Computed properties of FrK2TaO4 (I-42m)

The starting structure is a guess, made by putting other elements into another crystal's structure, with its cell estimated from like compounds, by learned potentials and a fit to DFT's volumes.

Structure relaxed by HSE06 in our DFT code. Relaxed separately: r2SCAN (our DFT code), the machine-learned potential PET-MAD-S 1.6 and MS1 (VASP).

Computing times, on virtual CPUs of a shared Intel Xeon server
Method | k-points | One run
HSE06 (our DFT code) | 5×5×5 | 90 s on 4 CPUs
r2SCAN (our DFT code) | 5×5×5 | 75 s on 1 CPU
MS1 (VASP) | 5×5×5 | not given
mBJ (VASP) | 5×5×5 | not given
HISS (our DFT code) | 3×3×3 | 89 s on 1 CPU
HSE06+BSE (VASP) | 5×5×5 | not given
PET-MAD-S 1.6 | n/a | under 1 s on 1 CPU
One run is the wall time to compute the 8-atom cell from scratch, at fixed geometry with those k-points, plus any analysis of its bands, orbitals and charges, which differs between methods. Semilocal runs correct the energies, forces and stresses of HISS (our DFT code) for a coarse k-mesh, and a single run's time leaves them out. The time of a method with +BSE in its name includes its semilocal bands and screening, but not the run whose gap it borrows.

MS1 is a meta-GGA “made simple”, with one fitted parameter. MS1 typically makes a semiconductor's gap 0.6 eV too narrow.

The crystal is tetragonal (I-42m). Its primitive cell in POSCAR format:
FrK2TaO4
1.0
-3.264 3.264 4.2171
3.264 -3.264 4.2171
3.264 3.264 -4.2171
O K Ta Fr
4 2 1 1
Direct
0.5401 0.5401 0.3305
0.4599 0.7904 0
0.2096 0.2096 0.6695
0.7904 0.4599 0
0.75 0.25 0.5
0.25 0.75 0.5
0.5 0.5 0
0 0 0

Fr has 8 O at 3.27 to 3.51 Å; K has 4 O at 2.65 Å; Ta has 4 O at 1.86 Å.

At 0 K, HSE06 finds no imaginary vibration at the zone centre.

Band gap (eV): HSE06 gives 4.96, r2SCAN gives 4.14, MS1 gives 4.02
Formation energy (eV/atom): HSE06 gives −2.266, r2SCAN gives −2.425, MS1 gives −2.318
Volume per atom (Å³): HSE06 gives 22.46, r2SCAN gives 22.01, PET-MAD-S 1.6 gives 22.19, MS1 gives 22.70
Bulk modulus (GPa): PET-MAD-S 1.6 gives 37
Harmonic-mean electron mass (m_e): r2SCAN gives 0.479, MS1 gives 0.483
Harmonic-mean hole mass (m_e): r2SCAN gives 2.79, MS1 gives 3.05
Shear modulus (GPa): PET-MAD-S 1.6 gives 10
Debye temperature from elasticity (K): PET-MAD-S 1.6 gives 166

In HSE06 the gap is direct. LDA in the program VASP disagrees on the volume per atom, giving 20.42 Å³. Excitons were added by the Bethe-Salpeter equation (HSE06+BSE, in VASP), on r2SCAN bands moved rigidly to the gap of HSE06. In tests, such excitons' binding energies lay 10 to 90% above those of published calculations. The ions are held still. In a polar crystal their screening weakens the real binding, at times severalfold if it is well under 1 eV. The equation's k-mesh and limited bands can put its refractive index 5% off, or 10% near the absorption edge. HSE06's gap is often 1 to 3 eV too narrow in a wide-gap crystal, and about 1 eV in a thin film, which puts the excitons too low by as much, and an index up to 15% too high. In HSE06+BSE, the lowest direct exciton's binding energy is 0.93 eV and the mean refractive index at 589 nm is 1.75. The binding energy counts from the smallest direct gap, and that exciton is dark or weak.